Relaxed structures from a DFT study of Co on Si's site in Si (Fd-3m)

They can include metastable forms, forms that only their symmetry keeps from distorting, and reference structures, such as a clean host or a free molecule. Many lattices were held, and may come from another functional. Learned potentials proposed many of the starting structures, and made any amorphous part.

A supercell with the defect (1 Co and 215 Si atoms, net moment 1 μB), relaxed in HSE06:
216
Lattice="16.3327 0 0 0 0 16.3327 0 -16.3327 0" pbc="T T T"
Si 0.684 -15.649 0.685
Si 6.134 -15.649 0.672
Si 11.578 -15.649 0.69
Si 3.41 -12.923 0.674
Si 8.851 -12.929 0.678
Si 14.297 -12.932 0.685
Si 0.684 -10.199 0.671
Si 6.127 -10.206 0.68
Si 11.573 -10.209 0.68
Si 3.404 -7.481 0.678
Si 8.849 -7.484 0.682
Si 14.293 -7.487 0.684
Si 0.683 -4.755 0.69
Si 6.124 -4.76 0.681
Si 11.569 -4.764 0.685
Si 3.4 -2.036 0.685
Si 8.845 -2.04 0.684
Si 14.295 -2.038 0.687
Si 4.778 -14.284 2.027
Si 10.209 -14.291 2.043
Si 2.049 -11.553 2.026
Si 7.492 -11.566 2.039
Si 12.934 -11.571 2.043
Si 4.767 -8.841 2.039
Si 10.212 -8.847 2.041
Si 15.655 -8.849 2.042
Si 2.042 -6.124 2.043
Si 7.486 -6.121 2.041
Si 12.934 -6.124 2.044
Si 4.761 -3.399 2.043
Si 10.209 -3.399 2.044
Si 7.484 -0.677 2.042
Si 15.667 -14.284 2.052
Si 15.654 -3.388 2.058
Si 2.049 -0.666 2.052
Si 12.945 -0.678 2.058
Si 8.846 -15.651 3.403
Si 3.411 -15.62 3.393
Si 14.319 -15.643 3.431
Si 0.713 -12.92 3.391
Si 6.13 -12.924 3.397
Si 11.569 -12.93 3.402
Si 3.409 -10.202 3.397
Si 8.851 -10.206 3.402
Si 14.297 -10.213 3.404
Si 0.682 -7.487 3.403
Si 6.127 -7.482 3.402
Si 11.572 -7.486 3.405
Si 3.402 -4.764 3.402
Si 8.846 -4.76 3.405
Si 14.293 -4.76 3.408
Si 0.69 -2.015 3.431
Si 6.119 -2.035 3.405
Si 11.573 -2.039 3.408
Si 2.036 -14.294 4.768
Si 7.484 -14.289 4.762
Si 12.928 -14.293 4.765
Si 4.779 -11.554 4.757
Si 10.208 -11.571 4.763
Si 15.668 -11.58 4.755
Si 12.935 -8.851 4.764
Si 2.044 -8.848 4.761
Si 7.493 -8.84 4.76
Si 4.762 -6.124 4.763
Si 10.207 -6.125 4.764
Si 15.653 -6.127 4.765
Si 2.039 -3.405 4.765
Si 7.481 -3.398 4.764
Si 12.921 -3.412 4.768
Si 4.752 -0.664 4.756
Si 10.206 -0.68 4.765
Si 15.657 -0.677 4.84
Si 11.568 -15.655 6.127
Co 0.706 -15.628 6.098
Si 6.121 -15.649 6.122
Si 14.319 -12.958 6.115
Si 3.412 -12.92 6.093
Si 8.846 -12.93 6.124
Si 0.684 -10.212 6.122
Si 6.135 -10.198 6.12
Si 11.576 -10.217 6.122
Si 3.403 -7.487 6.124
Si 8.848 -7.484 6.125
Si 14.291 -7.487 6.126
Si 0.677 -4.765 6.127
Si 6.115 -4.756 6.123
Si 11.564 -4.769 6.131
Si 14.278 -2.055 6.142
Si 3.374 -2.014 6.116
Si 8.846 -2.041 6.126
Si 15.656 -14.367 7.482
Si 4.752 -14.284 7.47
Si 10.206 -14.293 7.484
Si 2.049 -11.579 7.47
Si 7.483 -11.569 7.483
Si 12.945 -11.586 7.484
Si 10.21 -8.853 7.486
Si 15.654 -8.851 7.482
Si 4.764 -8.85 7.483
Si 2.04 -6.127 7.484
Si 7.48 -6.123 7.486
Si 12.927 -6.131 7.488
Si 4.746 -3.387 7.484
Si 10.202 -3.406 7.488
Si 15.643 -3.417 7.496
Si 1.963 -0.678 7.483
Si 7.482 -0.678 7.482
Si 12.916 -0.69 7.495
Si 8.844 -15.654 8.846
Si 3.374 -15.643 8.819
Si 0.691 -12.958 8.819
Si 6.119 -12.933 8.84
Si 11.573 -12.936 8.844
Si 3.401 -10.213 8.841
Si 8.846 -10.211 8.845
Si 14.295 -10.214 8.844
Si 0.679 -7.489 8.846
Si 6.122 -7.487 8.845
Si 11.567 -7.491 8.848
Si 3.396 -4.76 8.845
Si 8.841 -4.765 8.848
Si 6.118 -2.038 8.844
Si 14.279 -15.67 8.86
Si 14.284 -4.774 8.854
Si 0.663 -2.056 8.861
Si 11.559 -2.048 8.853
Si 2.04 -14.293 10.21
Si 7.481 -14.291 10.204
Si 12.922 -14.295 10.217
Si 4.761 -11.571 10.204
Si 10.209 -11.57 10.205
Si 15.654 -11.586 10.193
Si 2.042 -8.851 10.204
Si 12.93 -8.852 10.208
Si 7.486 -8.847 10.205
Si 4.763 -6.123 10.205
Si 10.206 -6.127 10.208
Si 15.649 -6.131 10.211
Si 2.037 -3.411 10.218
Si 7.48 -3.402 10.208
Si 12.926 -3.407 10.211
Si 4.747 -0.679 10.193
Si 10.202 -0.683 10.211
Si 15.643 -0.69 10.222
Si 0.677 -15.655 11.57
Si 6.115 -15.65 11.561
Si 11.563 -15.659 11.575
Si 3.402 -12.93 11.568
Si 8.848 -12.933 11.565
Si 14.294 -12.935 11.566
Si 0.683 -10.217 11.561
Si 6.124 -10.209 11.565
Si 11.57 -10.211 11.568
Si 3.4 -7.485 11.565
Si 8.846 -7.487 11.568
Si 14.29 -7.492 11.571
Si 0.674 -4.77 11.576
Si 6.121 -4.762 11.569
Si 11.566 -4.767 11.571
Si 3.398 -2.039 11.566
Si 8.841 -2.043 11.571
Si 14.284 -2.049 11.579
Si 4.762 -14.291 12.929
Si 10.207 -14.291 12.932
Si 15.653 -14.292 12.932
Si 2.042 -11.571 12.929
Si 7.488 -11.569 12.926
Si 12.933 -11.571 12.929
Si 15.652 -8.854 12.928
Si 4.764 -8.845 12.926
Si 10.209 -8.847 12.929
Si 2.042 -6.125 12.932
Si 7.485 -6.124 12.929
Si 12.929 -6.127 12.932
Si 4.762 -3.4 12.929
Si 10.205 -3.403 12.932
Si 15.649 -3.406 12.938
Si 2.04 -0.68 12.932
Si 7.479 -0.681 12.928
Si 12.927 -0.683 12.937
Si 3.403 -15.652 14.292
Si 8.848 -15.653 14.29
Si 14.291 -15.652 14.294
Si 0.681 -12.93 14.292
Si 6.128 -12.93 14.287
Si 11.572 -12.931 14.291
Si 3.403 -10.205 14.287
Si 8.849 -10.208 14.29
Si 14.293 -10.212 14.292
Si 0.68 -7.485 14.29
Si 6.124 -7.484 14.29
Si 11.57 -7.487 14.292
Si 3.401 -4.76 14.291
Si 8.845 -4.763 14.292
Si 14.29 -4.766 14.297
Si 0.681 -2.041 14.294
Si 6.121 -2.04 14.292
Si 11.566 -2.043 14.297
Si 7.492 -14.289 15.647
Si 4.768 -11.565 15.645
Si 2.044 -8.84 15.646
Si 2.044 -14.289 15.653
Si 12.934 -14.29 15.656
Si 10.212 -11.569 15.651
Si 15.655 -11.57 15.655
Si 7.488 -8.845 15.651
Si 12.933 -8.848 15.652
Si 4.764 -6.121 15.651
Si 10.208 -6.124 15.652
Si 15.653 -6.123 15.659
Si 2.042 -3.399 15.656
Si 7.485 -3.4 15.652
Si 12.93 -3.402 15.659
Si 4.763 -0.678 15.655
Si 10.21 -0.68 15.659
Si 15.656 -0.677 15.656
